Relaxed structures from a DFT study of these cases:
- a 2-atom Ti cluster on α-cristobalite SiO2(101) with 4.9 F per nm²
- a single Ti adatom on α-cristobalite SiO2(101) with 4.9 F per nm²
- a 3-atom Ti cluster on α-cristobalite SiO2(101) with 4.9 F per nm²
- a 4-atom Ti cluster on α-cristobalite SiO2(101) with 4.9 F per nm²
- a 5-atom Ti cluster on α-cristobalite SiO2(101) with 4.9 F per nm²
- a 6-atom Ti cluster on α-cristobalite SiO2(101) with 4.9 F per nm²

They can include metastable forms and reference structures, such as a clean host or a free molecule. Learned potentials proposed many of the starting structures, and made any amorphous part.

A slab (F8H8O56Si32Ti4, net moment 6 μB), relaxed in r2SCAN+rVV10 with the first 40 atoms held:
108
Lattice="12.8567 0 0 -2.0524 12.6918 0 0 0 26.7" pbc="T T F"
H 7.08 2.814 2
H 3.353 5.987 2
H -0.375 9.16 2
H 8.755 12.333 2
H 1.73 0.184 2.474
H 10.859 3.357 2.474
H 7.132 6.53 2.474
H 3.405 9.703 2.474
O 5.86 1.102 3.332
O 2.133 4.275 3.332
O 11.262 7.448 3.332
O 7.535 10.621 3.332
Si 6.589 2.542 3.355
Si 2.862 5.715 3.355
Si -0.866 8.888 3.355
Si 8.264 12.061 3.355
Si 2.254 0.294 3.843
O 9.267 0.518 3.774
Si 11.383 3.467 3.843
O 5.539 3.691 3.774
Si 7.656 6.64 3.843
O 1.812 6.864 3.774
Si 3.929 9.813 3.843
O 10.941 10.037 3.774
O 0 2.816 3.898
O 9.129 5.989 3.898
O 5.402 9.162 3.898
O 1.675 12.335 3.898
Si 5.232 0.017 4.345
O 2.383 1.84 4.29
Si 1.505 3.19 4.345
O 11.512 5.013 4.29
Si 10.634 6.363 4.345
O 7.785 8.186 4.29
Si 6.907 9.536 4.345
O 4.058 11.359 4.29
O 7.806 2.578 4.414
O 4.078 5.75 4.414
O 0.351 8.923 4.414
O 9.48 12.096 4.414
Si 9.108 1.722 4.847
Si 5.376 4.904 4.802
Si 1.652 8.065 4.837
Si 10.784 11.239 4.849
O 10.403 2.69 4.866
O 6.679 5.852 4.854
O 2.948 9.027 4.864
O -0.778 12.204 4.864
O 5.199 0.683 5.838
O 1.569 3.841 5.819
O 10.658 6.981 5.837
O 6.886 10.003 5.896
O 5.193 4.237 6.241
O 9.005 1.111 6.337
O 1.507 7.442 6.323
O 10.659 10.643 6.344
O 7.701 3.907 7.178
Si 4.899 0.476 7.428
Si 1.365 3.614 7.399
Si 10.405 6.78 7.412
Si 6.183 4.414 7.484
Si 6.494 9.777 7.463
O 2.178 11.696 7.534
O 0.73 2.153 7.613
O 11.302 0.742 7.662
O 9.9 5.287 7.723
O 3.766 6.809 7.681
Si 2.37 7.61 7.681
O 0.026 10.151 7.743
Si 9.766 1.235 7.762
O 5.744 8.413 7.809
Si -1.461 10.79 7.783
O 0.27 4.693 7.922
O 9.318 7.833 7.935
O 5.5 10.991 7.85
O 6.309 5.936 7.975
O 3.899 1.538 8.12
O 2.451 9.162 8.09
O 6.306 0.543 8.23
O 2.772 3.879 8.181
Si 8.944 4.1 8.181
O -1.051 6.99 8.202
O -1.302 12.332 8.224
Si -0.104 0.993 8.34
O 9.821 2.768 8.274
O 7.854 9.957 8.339
Si 1.515 10.461 8.296
O 5.557 3.414 8.593
Si 5.287 7.067 8.67
O 8.906 0.37 8.814
Si 0.079 6.022 8.797
Si 5.433 12.293 8.777
O 1.51 6.803 8.859
Si 9.124 9.136 8.869
O 10.47 10.023 8.852
Si 3.853 2.885 9.093
F 8.331 4.401 9.628
Ti 3.338 5.666 9.639
F 12.525 1.372 9.85
F 1.432 10.767 9.839
F 6.404 7.45 10.092
F 2.496 2.355 10.169
F -0.283 5.628 10.273
F 5.111 11.883 10.263
Ti 5.522 4.258 10.434
F 8.92 8.701 10.363
Ti 4.829 6.661 11.184
Ti 3.521 3.682 11.475

A slab (F8H8O56Si32Ti4, net moment 4 μB), relaxed in r2SCAN+rVV10 with the first 40 atoms held:
108
Lattice="12.8567 0 0 -2.0524 12.6918 0 0 0 26.7" pbc="T T F"
H 7.08 2.814 2
H 3.353 5.987 2
H -0.375 9.16 2
H 8.755 12.333 2
H 1.73 0.184 2.474
H 10.859 3.357 2.474
H 7.132 6.53 2.474
H 3.405 9.703 2.474
O 5.86 1.102 3.332
O 2.133 4.275 3.332
O 11.262 7.448 3.332
O 7.535 10.621 3.332
Si 6.589 2.542 3.355
Si 2.862 5.715 3.355
Si -0.866 8.888 3.355
Si 8.264 12.061 3.355
Si 2.254 0.294 3.843
O 9.267 0.518 3.774
Si 11.383 3.467 3.843
O 5.539 3.691 3.774
Si 7.656 6.64 3.843
O 1.812 6.864 3.774
Si 3.929 9.813 3.843
O 10.941 10.037 3.774
O 0 2.816 3.898
O 9.129 5.989 3.898
O 5.402 9.162 3.898
O 1.675 12.335 3.898
Si 5.232 0.017 4.345
O 2.383 1.84 4.29
Si 1.505 3.19 4.345
O 11.512 5.013 4.29
Si 10.634 6.363 4.345
O 7.785 8.186 4.29
Si 6.907 9.536 4.345
O 4.058 11.359 4.29
O 7.806 2.578 4.414
O 4.078 5.75 4.414
O 0.351 8.923 4.414
O 9.48 12.096 4.414
Si 9.104 1.718 4.842
Si 1.647 8.069 4.838
O 10.408 2.675 4.866
Si 5.38 4.891 4.85
O 6.681 5.847 4.865
O 2.952 9.019 4.868
Si 10.772 11.233 4.85
O -0.776 12.189 4.865
O 5.264 0.646 5.835
O 1.546 3.826 5.833
O 10.698 7.009 5.828
O 6.92 10.156 5.829
O 8.905 1.134 6.332
O 5.222 4.288 6.342
O 1.41 7.479 6.32
O 10.542 10.636 6.329
Si 4.734 0.367 7.332
O 0.271 2.068 7.279
Si 0.996 3.505 7.31
O 9.304 5.359 7.251
Si 10.056 6.802 7.291
O 1.97 11.611 7.348
Si 6.464 9.938 7.366
O 5.649 8.536 7.453
O 3.662 1.506 7.74
O -0.084 4.634 7.74
O 9.098 7.988 7.712
O 5.418 11.129 7.733
Si 9.527 1.323 7.811
O 3.542 6.98 7.781
Si 2.071 7.617 7.786
O -0.183 10.131 7.785
Si -1.68 10.756 7.807
O 10.989 0.649 7.896
Si 5.777 4.473 7.853
O 7.263 3.849 8.02
O 9.694 2.897 8.163
O -1.52 12.321 8.223
Si 12.513 0.968 8.285
Si 8.8 4.226 8.267
O 5.869 6.017 8.272
O 2.185 9.154 8.264
O 7.717 10.04 8.348
Si 1.298 10.493 8.288
O 5.945 0.446 8.392
O 2.19 3.56 8.391
O 11.271 6.692 8.405
Si 5.012 7.375 8.353
Si -0.219 5.889 8.722
Si 3.501 2.713 8.798
O 4.793 3.663 8.839
O 1.088 6.8 8.788
Si 5.219 12.312 8.8
O 8.536 0.619 8.863
O 10.293 9.988 8.902
Si 8.783 8.967 9.059
F 7.341 7.81 9.577
F 12.584 1.559 9.746
F 9.045 4.815 9.736
F 4.767 7.834 9.842
F 1.242 11.043 9.765
F 3.288 2.132 10.239
F -0.523 5.388 10.213
F 5.014 11.725 10.242
Ti 10.444 6.801 10.805
Ti 10.389 9.356 10.954
Ti 8.299 8.059 11.358
Ti 10.304 7.762 12.973

A slab (F8H8O56Si32Ti4, net moment 4 μB), relaxed in r2SCAN+rVV10 with the first 40 atoms held:
108
Lattice="12.8567 0 0 -2.0524 12.6918 0 0 0 26.7" pbc="T T F"
H 7.08 2.814 2
H 3.353 5.987 2
H -0.375 9.16 2
H 8.755 12.333 2
H 1.73 0.184 2.474
H 10.859 3.357 2.474
H 7.132 6.53 2.474
H 3.405 9.703 2.474
O 5.86 1.102 3.332
O 2.133 4.275 3.332
O 11.262 7.448 3.332
O 7.535 10.621 3.332
Si 6.589 2.542 3.355
Si 2.862 5.715 3.355
Si -0.866 8.888 3.355
Si 8.264 12.061 3.355
Si 2.254 0.294 3.843
O 9.267 0.518 3.774
Si 11.383 3.467 3.843
O 5.539 3.691 3.774
Si 7.656 6.64 3.843
O 1.812 6.864 3.774
Si 3.929 9.813 3.843
O 10.941 10.037 3.774
O 0 2.816 3.898
O 9.129 5.989 3.898
O 5.402 9.162 3.898
O 1.675 12.335 3.898
Si 5.232 0.017 4.345
O 2.383 1.84 4.29
Si 1.505 3.19 4.345
O 11.512 5.013 4.29
Si 10.634 6.363 4.345
O 7.785 8.186 4.29
Si 6.907 9.536 4.345
O 4.058 11.359 4.29
O 7.806 2.578 4.414
O 4.078 5.75 4.414
O 0.351 8.923 4.414
O 9.48 12.096 4.414
Si 9.104 1.723 4.848
Si 5.373 4.898 4.84
Si 1.655 8.056 4.85
Si 10.777 11.237 4.848
O 10.411 2.674 4.867
O 6.69 5.832 4.861
O 2.941 9.033 4.857
O -0.776 12.193 4.867
O 5.264 0.646 5.839
O 1.523 3.816 5.836
O 10.708 7.017 5.817
O 6.915 10.152 5.837
O 5.14 4.321 6.331
O 1.522 7.376 6.302
O 10.557 10.667 6.345
O 8.903 1.195 6.362
O 9.309 5.337 7.224
Si 4.687 0.459 7.332
Si 0.939 3.61 7.32
Si 10.089 6.759 7.273
Si 6.312 9.942 7.328
O 0.194 2.176 7.373
O 5.491 8.587 7.435
O 1.768 11.794 7.379
O 9.03 7.929 7.616
O 3.745 1.729 7.69
O -0.085 4.797 7.694
O 5.384 11.222 7.678
Si 5.778 4.615 7.783
Si 2.127 7.648 7.791
Si -1.72 10.834 7.847
Si 9.467 1.382 7.866
O 7.19 3.8 7.874
O 10.929 0.719 7.983
O 3.575 7.003 8.025
O 2.155 9.254 7.972
O -0.255 10.193 7.952
O 6.088 6.147 8.117
Si 8.687 4.25 8.228
O 9.615 2.948 8.286
Si 1.282 10.546 8.279
O -1.607 12.39 8.266
O 5.865 0.461 8.431
Si 12.452 1.057 8.363
O 2.141 3.67 8.401
O 11.248 6.783 8.395
O 7.572 10.004 8.368
Si 5.021 7.583 8.706
Si 8.846 9.105 8.704
Si 3.498 2.895 8.76
Si -0.238 6.005 8.762
O 1.035 6.976 8.798
O 10.151 10.028 8.85
Si 5.155 12.342 8.801
O 8.457 0.664 8.887
O 4.716 3.974 8.871
F 8.654 5.007 9.649
F 4.107 8.924 9.667
F 12.543 1.606 9.834
F 1.417 10.962 9.792
Ti 6.862 6.619 10.137
F 8.635 8.321 10.087
F 3.362 2.321 10.219
F -0.417 5.397 10.2
F 4.992 11.709 10.229
Ti 4.636 5.435 10.866
Ti 5.029 7.945 11.206
Ti 6.081 6.042 12.558

A slab (F8H8O56Si32Ti4, net moment 4 μB), relaxed in r2SCAN+rVV10 with the first 40 atoms held:
108
Lattice="12.8567 0 0 -2.0524 12.6918 0 0 0 26.7" pbc="T T F"
H 7.08 2.814 2
H 3.353 5.987 2
H -0.375 9.16 2
H 8.755 12.333 2
H 1.73 0.184 2.474
H 10.859 3.357 2.474
H 7.132 6.53 2.474
H 3.405 9.703 2.474
O 5.86 1.102 3.332
O 2.133 4.275 3.332
O 11.262 7.448 3.332
O 7.535 10.621 3.332
Si 6.589 2.542 3.355
Si 2.862 5.715 3.355
Si -0.866 8.888 3.355
Si 8.264 12.061 3.355
Si 2.254 0.294 3.843
O 9.267 0.518 3.774
Si 11.383 3.467 3.843
O 5.539 3.691 3.774
Si 7.656 6.64 3.843
O 1.812 6.864 3.774
Si 3.929 9.813 3.843
O 10.941 10.037 3.774
O 0 2.816 3.898
O 9.129 5.989 3.898
O 5.402 9.162 3.898
O 1.675 12.335 3.898
Si 5.232 0.017 4.345
O 2.383 1.84 4.29
Si 1.505 3.19 4.345
O 11.512 5.013 4.29
Si 10.634 6.363 4.345
O 7.785 8.186 4.29
Si 6.907 9.536 4.345
O 4.058 11.359 4.29
O 7.806 2.578 4.414
O 4.078 5.75 4.414
O 0.351 8.923 4.414
O 9.48 12.096 4.414
Si 9.107 1.722 4.843
Si 5.372 4.888 4.849
Si 1.65 8.065 4.843
Si 10.779 11.239 4.846
O 10.409 2.675 4.867
O 6.678 5.844 4.867
O 2.953 9.022 4.866
O -0.774 12.192 4.867
O 5.233 0.643 5.835
O 1.522 3.861 5.795
O 10.696 6.985 5.837
O 6.939 10.164 5.835
O 8.929 1.139 6.337
O 5.161 4.294 6.34
O 1.472 7.466 6.329
O 10.572 10.668 6.341
Si 1.059 3.657 7.318
O 5.666 8.442 7.329
Si 6.41 9.881 7.331
Si 4.724 0.452 7.361
O 9.457 5.286 7.368
Si 10.227 6.714 7.361
O 0.507 2.139 7.478
O 1.969 11.681 7.455
O -0.099 4.697 7.691
O 11.102 0.725 7.81
Si 9.589 1.29 7.805
O 3.708 1.63 7.767
O 7.312 3.803 7.794
Si 5.823 4.421 7.803
Si 2.055 7.605 7.823
O 9.15 7.862 7.756
O -0.173 10.156 7.844
Si -1.647 10.807 7.82
O 5.364 11.03 7.762
O 3.549 6.967 7.954
O 2.415 3.923 8.203
O 6.025 0.493 8.335
Si 12.596 1.027 8.337
O 9.681 2.829 8.282
Si 8.796 4.168 8.3
O 5.949 5.977 8.251
Si 5.076 7.327 8.323
O 2.179 9.156 8.261
Si 1.316 10.514 8.343
O -1.481 12.348 8.274
O 11.429 6.756 8.423
O 7.639 9.903 8.374
O 8.65 0.451 8.814
O 1.172 6.697 8.823
Si 8.954 9.071 8.798
O 10.238 10.038 8.848
Si 5.232 12.285 8.771
O 4.943 3.618 8.91
Si 3.404 2.731 8.991
Si -0.25 5.725 9.008
F 12.518 1.509 9.843
F 8.72 4.692 9.789
F 5.151 7.883 9.796
F 1.28 10.994 9.844
Ti 2.324 5.16 10.079
F 8.733 8.503 10.245
F 4.984 11.75 10.227
Ti 4.527 3.984 10.97
Ti 2.397 2.788 11.278
Ti 0.429 4.715 11.342
F 1.449 6.325 11.561
F 0.647 2.978 12.247

A slab (F8H8O56Si32Ti4), relaxed in PBEsol with the first 40 atoms held:
108
Lattice="12.8567 0 0 -2.0524 12.6918 0 0 0 26.7" pbc="T T F"
H 7.08 2.814 2
H 3.353 5.987 2
H -0.375 9.16 2
H 8.755 12.333 2
H 1.73 0.184 2.474
H 10.859 3.357 2.474
H 7.132 6.53 2.474
H 3.405 9.703 2.474
O 5.86 1.102 3.332
O 2.133 4.275 3.332
O 11.262 7.448 3.332
O 7.535 10.621 3.332
Si 6.589 2.542 3.355
Si 2.862 5.715 3.355
Si -0.866 8.888 3.355
Si 8.264 12.061 3.355
Si 2.254 0.294 3.843
O 9.267 0.518 3.774
Si 11.383 3.467 3.843
O 5.539 3.691 3.774
Si 7.656 6.64 3.843
O 1.812 6.864 3.774
Si 3.929 9.813 3.843
O 10.941 10.037 3.774
O 0 2.816 3.898
O 9.129 5.989 3.898
O 5.402 9.162 3.898
O 1.675 12.335 3.898
Si 5.232 0.017 4.345
O 2.383 1.84 4.29
Si 1.505 3.19 4.345
O 11.512 5.013 4.29
Si 10.634 6.363 4.345
O 7.785 8.186 4.29
Si 6.907 9.536 4.345
O 4.058 11.359 4.29
O 7.806 2.578 4.414
O 4.078 5.75 4.414
O 0.351 8.923 4.414
O 9.48 12.096 4.414
Si 5.385 4.902 4.821
Si 1.653 8.067 4.846
Si 9.108 1.719 4.859
O 10.411 2.684 4.883
O 6.69 5.854 4.871
O 2.955 9.029 4.883
Si 10.787 11.237 4.863
O -0.771 12.204 4.881
O 1.525 3.855 5.821
O 10.693 6.99 5.843
O 5.176 0.659 5.86
O 6.868 9.98 5.913
O 5.254 4.234 6.273
O 1.472 7.468 6.344
O 8.966 1.119 6.36
O 10.655 10.65 6.371
Si 1.24 3.554 7.381
Si 10.415 6.778 7.422
Si 4.883 0.466 7.46
O 0.595 2.087 7.511
Si 6.506 9.857 7.503
O 7.572 3.821 7.553
Si 6.115 4.555 7.6
O 3.81 6.884 7.573
O 2.244 11.65 7.612
O 11.228 0.632 7.689
O 9.802 5.308 7.658
Si 2.365 7.592 7.696
Si 9.738 1.261 7.787
O 0.034 10.167 7.761
Si -1.46 10.796 7.817
O 5.554 11.131 7.822
O 0.139 4.613 7.939
O 6.348 6.118 7.905
O 9.341 7.861 7.935
O 5.701 8.572 8.015
O 3.851 1.504 8.15
O 9.907 2.808 8.243
O 2.635 3.747 8.194
O 2.406 9.113 8.232
O 6.282 0.641 8.277
Si 8.969 4.112 8.316
O -1.047 6.942 8.257
O 7.898 10.026 8.338
O -1.314 12.334 8.293
Si 12.674 0.96 8.352
Si 1.507 10.45 8.379
O 5.149 3.896 8.738
Si 5.257 7.129 8.694
Si 0.091 5.951 8.835
O 1.583 6.642 8.829
Si 5.412 12.379 8.819
O 8.856 0.509 8.918
Si 9.136 9.152 8.887
O 10.499 10.02 8.915
Si 3.598 2.733 9.251
Ti 3.492 5.399 9.322
F 12.437 1.415 9.847
F 8.633 4.432 9.842
F 1.379 10.788 9.92
F 2.25 2.205 10.182
F -0.251 5.602 10.337
F 6.296 7.362 10.269
F 5.06 11.909 10.289
F 8.876 8.699 10.375
Ti 5.368 3.899 10.716
Ti 4.806 6.356 11.162
Ti 3.108 3.977 11.404

A slab (F8H8O56Si32Ti4), relaxed in rev-vdW-DF2 with the first 40 atoms held:
108
Lattice="12.8567 0 0 -2.0524 12.6918 0 0 0 26.7" pbc="T T F"
H 7.08 2.814 2
H 3.353 5.987 2
H -0.375 9.16 2
H 8.755 12.333 2
H 1.73 0.184 2.474
H 10.859 3.357 2.474
H 7.132 6.53 2.474
H 3.405 9.703 2.474
O 5.86 1.102 3.332
O 2.133 4.275 3.332
O 11.262 7.448 3.332
O 7.535 10.621 3.332
Si 6.589 2.542 3.355
Si 2.862 5.715 3.355
Si -0.866 8.888 3.355
Si 8.264 12.061 3.355
Si 2.254 0.294 3.843
O 9.267 0.518 3.774
Si 11.383 3.467 3.843
O 5.539 3.691 3.774
Si 7.656 6.64 3.843
O 1.812 6.864 3.774
Si 3.929 9.813 3.843
O 10.941 10.037 3.774
O 0 2.816 3.898
O 9.129 5.989 3.898
O 5.402 9.162 3.898
O 1.675 12.335 3.898
Si 5.232 0.017 4.345
O 2.383 1.84 4.29
Si 1.505 3.19 4.345
O 11.512 5.013 4.29
Si 10.634 6.363 4.345
O 7.785 8.186 4.29
Si 6.907 9.536 4.345
O 4.058 11.359 4.29
O 7.806 2.578 4.414
O 4.078 5.75 4.414
O 0.351 8.923 4.414
O 9.48 12.096 4.414
Si 5.38 4.889 4.848
Si 1.651 8.068 4.85
Si 9.102 1.716 4.863
O 10.415 2.675 4.891
O 6.691 5.84 4.871
O 2.961 9.023 4.895
Si 10.781 11.232 4.872
O -0.767 12.196 4.892
O 5.218 0.671 5.844
O 10.709 7.045 5.822
O 1.55 3.808 5.857
O 6.913 10.09 5.872
O 5.239 4.257 6.332
O 8.884 1.129 6.361
O 1.443 7.469 6.35
O 10.611 10.626 6.374
Si 4.749 0.429 7.389
O 0.327 2.059 7.415
Si 1.069 3.492 7.375
Si 10.328 6.806 7.374
Si 6.443 9.972 7.427
O 9.717 5.317 7.5
O 2.171 11.571 7.454
O 11.05 0.516 7.749
O 7.507 3.837 7.69
Si 6.093 4.65 7.661
O 3.723 6.897 7.695
O 5.506 11.265 7.725
Si 9.616 1.272 7.808
O -0.02 4.631 7.813
O 6.339 6.245 7.786
Si 2.252 7.585 7.751
O 9.217 7.878 7.847
O 5.569 8.677 7.778
O -0.062 10.152 7.835
O 3.608 1.446 7.894
Si -1.562 10.778 7.851
O 9.892 2.827 8.201
Si 8.974 4.146 8.309
O 11.674 6.95 8.3
O 2.29 9.089 8.328
O -1.458 12.321 8.32
O 6.041 0.619 8.38
Si 12.505 0.933 8.358
O 2.32 3.582 8.434
O 7.778 10.051 8.367
Si 1.435 10.471 8.371
Si 5.234 7.258 8.577
Si -0.049 5.907 8.8
O 1.46 6.575 8.819
Si 5.263 12.418 8.822
O 5.15 4.211 8.916
Si 9.01 9.13 8.859
O 10.382 9.982 8.931
O 8.642 0.652 8.951
Si 3.21 2.314 9.307
Ti 3.399 5.308 9.312
F 12.23 1.475 9.822
F 8.802 4.568 9.838
F 1.979 1.438 9.907
F 1.387 10.97 9.877
F -0.363 5.47 10.29
F 8.698 8.575 10.312
F 4.98 11.803 10.258
Ti 5.005 3.486 10.665
Ti 4.834 6.572 11.144
Ti 3.263 4.723 11.736
F 3.952 7.55 12.39

A slab (F8H8O56Si32Ti4, net moment 4 μB), relaxed in PBEsol with the first 40 atoms held:
108
Lattice="12.8567 0 0 -2.0524 12.6918 0 0 0 26.7" pbc="T T F"
H 7.08 2.814 2
H 3.353 5.987 2
H -0.375 9.16 2
H 8.755 12.333 2
H 1.73 0.184 2.474
H 10.859 3.357 2.474
H 7.132 6.53 2.474
H 3.405 9.703 2.474
O 5.86 1.102 3.332
O 2.133 4.275 3.332
O 11.262 7.448 3.332
O 7.535 10.621 3.332
Si 6.589 2.542 3.355
Si 2.862 5.715 3.355
Si -0.866 8.888 3.355
Si 8.264 12.061 3.355
Si 2.254 0.294 3.843
O 9.267 0.518 3.774
Si 11.383 3.467 3.843
O 5.539 3.691 3.774
Si 7.656 6.64 3.843
O 1.812 6.864 3.774
Si 3.929 9.813 3.843
O 10.941 10.037 3.774
O 0 2.816 3.898
O 9.129 5.989 3.898
O 5.402 9.162 3.898
O 1.675 12.335 3.898
Si 5.232 0.017 4.345
O 2.383 1.84 4.29
Si 1.505 3.19 4.345
O 11.512 5.013 4.29
Si 10.634 6.363 4.345
O 7.785 8.186 4.29
Si 6.907 9.536 4.345
O 4.058 11.359 4.29
O 7.806 2.578 4.414
O 4.078 5.75 4.414
O 0.351 8.923 4.414
O 9.48 12.096 4.414
Si 1.65 8.068 4.85
Si 9.107 1.717 4.855
O 10.415 2.676 4.883
Si 5.382 4.89 4.862
O 6.687 5.849 4.882
O 2.958 9.021 4.885
Si 10.776 11.232 4.862
O -0.77 12.191 4.881
O 5.265 0.64 5.847
O 1.545 3.821 5.845
O 10.695 7.001 5.842
O 6.925 10.145 5.844
O 1.412 7.481 6.341
O 8.904 1.137 6.355
O 5.215 4.292 6.363
O 10.547 10.64 6.351
O 0.275 2.071 7.326
Si 1.006 3.51 7.336
O 9.316 5.351 7.3
Si 10.065 6.8 7.322
Si 4.744 0.37 7.356
Si 6.48 9.936 7.394
O 1.972 11.613 7.391
O 5.653 8.536 7.494
O 9.098 7.989 7.74
Si 9.535 1.322 7.84
O 3.668 1.515 7.763
O -0.078 4.644 7.768
O 3.556 6.965 7.801
Si 2.086 7.62 7.81
O -0.175 10.119 7.82
Si -1.671 10.763 7.837
O 5.428 11.132 7.755
O 10.996 0.631 7.921
Si 5.785 4.473 7.877
O 7.268 3.823 8.031
O 9.717 2.896 8.21
Si 12.515 0.968 8.336
Si 8.801 4.218 8.319
O 5.899 6.018 8.314
O 2.213 9.157 8.301
Si 1.305 10.491 8.338
O -1.495 12.328 8.267
O 5.958 0.461 8.421
O 2.204 3.582 8.421
O 11.289 6.717 8.44
Si 5.021 7.37 8.401
O 7.732 10.046 8.388
Si 3.511 2.718 8.834
Si -0.204 5.897 8.763
O 1.111 6.809 8.835
Si 5.229 12.311 8.834
O 8.55 0.622 8.91
O 4.809 3.67 8.887
O 10.298 10.003 8.945
Si 8.796 8.959 9.107
F 7.333 7.832 9.649
F 12.568 1.544 9.811
F 9.004 4.789 9.805
F 1.245 11.024 9.829
F 4.753 7.813 9.9
F 3.288 2.138 10.284
F -0.505 5.403 10.267
F 5.012 11.726 10.284
Ti 10.455 6.862 10.821
Ti 10.407 9.393 10.971
Ti 8.309 8.071 11.403
Ti 10.277 7.894 12.991

A slab (F8H8O56Si32Ti4, net moment 4 μB), relaxed in rev-vdW-DF2 with the first 40 atoms held:
108
Lattice="12.8567 0 0 -2.0524 12.6918 0 0 0 26.7" pbc="T T F"
H 7.08 2.814 2
H 3.353 5.987 2
H -0.375 9.16 2
H 8.755 12.333 2
H 1.73 0.184 2.474
H 10.859 3.357 2.474
H 7.132 6.53 2.474
H 3.405 9.703 2.474
O 5.86 1.102 3.332
O 2.133 4.275 3.332
O 11.262 7.448 3.332
O 7.535 10.621 3.332
Si 6.589 2.542 3.355
Si 2.862 5.715 3.355
Si -0.866 8.888 3.355
Si 8.264 12.061 3.355
Si 2.254 0.294 3.843
O 9.267 0.518 3.774
Si 11.383 3.467 3.843
O 5.539 3.691 3.774
Si 7.656 6.64 3.843
O 1.812 6.864 3.774
Si 3.929 9.813 3.843
O 10.941 10.037 3.774
O 0 2.816 3.898
O 9.129 5.989 3.898
O 5.402 9.162 3.898
O 1.675 12.335 3.898
Si 5.232 0.017 4.345
O 2.383 1.84 4.29
Si 1.505 3.19 4.345
O 11.512 5.013 4.29
Si 10.634 6.363 4.345
O 7.785 8.186 4.29
Si 6.907 9.536 4.345
O 4.058 11.359 4.29
O 7.806 2.578 4.414
O 4.078 5.75 4.414
O 0.351 8.923 4.414
O 9.48 12.096 4.414
Si 9.105 1.714 4.862
O 10.416 2.675 4.893
Si 5.38 4.887 4.869
O 6.689 5.847 4.892
Si 1.648 8.064 4.856
O 2.96 9.02 4.895
Si 10.774 11.229 4.868
O -0.769 12.191 4.891
O 5.268 0.654 5.846
O 1.552 3.833 5.843
O 10.692 7.011 5.844
O 6.928 10.159 5.843
O 1.396 7.462 6.342
O 8.896 1.119 6.358
O 5.201 4.272 6.365
O 10.539 10.62 6.352
Si 4.73 0.363 7.348
O 0.263 2.061 7.29
Si 0.992 3.507 7.326
O 9.321 5.337 7.294
Si 10.06 6.798 7.325
Si 6.467 9.927 7.388
O 1.973 11.592 7.352
O 5.664 8.507 7.465
Si 9.536 1.294 7.846
O 3.636 1.495 7.76
O -0.105 4.637 7.753
O 3.559 6.929 7.773
Si 2.087 7.592 7.807
O 9.084 7.979 7.759
O -0.169 10.085 7.812
Si -1.663 10.744 7.834
O 5.391 11.108 7.754
O 10.999 0.597 7.918
Si 5.782 4.443 7.879
O 7.27 3.79 8.015
O 9.725 2.872 8.214
O -1.471 12.317 8.245
Si 12.525 0.952 8.314
Si 8.803 4.197 8.31
O 5.905 5.992 8.316
O 2.23 9.135 8.291
Si 1.318 10.471 8.315
O 5.938 0.452 8.428
O 2.181 3.572 8.428
O 11.284 6.721 8.449
Si 5.022 7.347 8.38
O 7.712 10.049 8.396
Si 3.488 2.7 8.839
Si -0.215 5.883 8.765
O 1.113 6.784 8.84
Si 5.207 12.291 8.839
O 8.542 0.59 8.912
O 4.799 3.641 8.889
O 10.298 9.999 8.95
Si 8.786 8.969 9.118
F 7.324 7.812 9.674
F 12.586 1.546 9.788
F 8.991 4.78 9.8
F 1.264 11.028 9.805
F 4.731 7.816 9.872
F 3.263 2.11 10.289
F -0.51 5.367 10.266
F 4.989 11.697 10.291
Ti 10.441 6.859 10.891
Ti 10.408 9.406 11.007
Ti 8.286 8.101 11.444
Ti 10.264 7.919 13.059
